Relaxed structures: AlAs/AlP on AlAs0.3125P0.6875(110)

Each layer is strained to the substrate's lattice, and an alloy is one quasirandom cell.

Bulk AlP, strained in its (110) plane (AlP), relaxed in r2SCAN+rVV10:
{"group": "Imm2", "cell": {"a": 3.837, "b": 3.908, "c": 5.527}, "sites": [["Al", "2a", 0, 0, 0.2513], ["P", "2b", 0, 0.5, 0.4987]]}

A superlattice of the two layers (16 Al, 8 As and 8 P atoms), relaxed in r2SCAN:
32
Lattice="3.9082 0 0 0 5.527 0 0 0 31.6363" pbc="T T T"
Al 0 0.047 0.996
As 1.954 4.14 1.016
As 0 1.379 3.046
Al 1.954 2.803 3.057
Al 0 0.037 5.085
As 1.954 4.144 5.093
As 0 1.38 7.123
Al 1.954 2.799 7.128
Al 0 0.035 9.159
As 1.954 4.143 9.164
As 0 1.381 11.194
Al 1.954 2.8 11.202
Al 0 0.04 13.231
As 1.954 4.142 13.242
As 0 1.376 15.272
Al 1.954 2.81 15.292
P 1.954 4.141 17.249
Al 0 5.491 17.267
P 0 1.373 19.17
Al 1.954 2.735 19.16
P 1.954 4.134 21.079
Al 0 5.502 21.086
P 0 1.372 23.005
Al 1.954 2.74 23
P 1.954 4.135 24.919
Al 0 5.503 24.924
P 0 1.371 26.845
Al 1.954 2.739 26.837
P 1.954 4.136 28.754
Al 0 5.499 28.764
P 0 1.377 30.675
Al 1.954 2.727 30.657
